Relaxed point defects in Ta (Im-3m)

Each is one defect in a periodic cell, named by the atoms that it adds and removes. Nearby atoms may have rearranged, and its site needn't be the most stable one. Unless it was free, the lattice is the bulk crystal's, which may come from another functional.

In in place of one Ta atom (InTa53), relaxed in r2SCAN:
54
Lattice="0 0 -9.9145 0 9.9145 0 9.9145 0 0" pbc="T T T"
Ta 4.957 1.64 -8.274
Ta 1.64 4.957 -8.274
Ta 4.957 4.957 -8.29
Ta 8.274 4.957 -8.274
Ta 4.957 8.274 -8.274
Ta 1.712 1.712 -8.202
Ta 8.202 1.712 -8.202
Ta 1.712 8.202 -8.202
Ta 8.202 8.202 -8.202
Ta 0 0 -6.616
Ta 3.306 0 -6.609
Ta 6.609 0 -6.609
Ta 0 3.306 -6.609
Ta 3.32 3.32 -6.595
Ta 6.595 3.32 -6.595
Ta 0 6.609 -6.609
Ta 3.32 6.595 -6.595
Ta 6.595 6.595 -6.595
Ta 1.64 1.64 -4.957
Ta 4.957 1.624 -4.957
Ta 8.274 1.64 -4.957
Ta 1.624 4.957 -4.957
Ta 4.957 4.957 -4.957
Ta 8.29 4.957 -4.957
Ta 1.64 8.274 -4.957
Ta 4.957 8.29 -4.957
Ta 8.274 8.274 -4.957
Ta 0 0 -3.298
Ta 3.306 0 -3.306
Ta 6.609 0 -3.306
Ta 0 3.306 -3.306
Ta 3.32 3.32 -3.32
Ta 6.595 3.32 -3.32
Ta 0 6.609 -3.306
Ta 3.32 6.595 -3.32
Ta 6.595 6.595 -3.32
Ta 1.712 1.712 -1.712
Ta 8.202 1.712 -1.712
Ta 1.712 8.202 -1.712
Ta 8.202 8.202 -1.712
Ta 4.957 1.64 -1.64
Ta 1.64 4.957 -1.64
Ta 4.957 4.957 -1.624
Ta 8.274 4.957 -1.64
Ta 4.957 8.274 -1.64
In 0 0 0
Ta 3.298 0 0
Ta 6.616 0 0
Ta 0 3.298 0
Ta 3.306 3.306 0
Ta 6.609 3.306 0
Ta 0 6.616 0
Ta 3.306 6.609 0
Ta 6.609 6.609 0
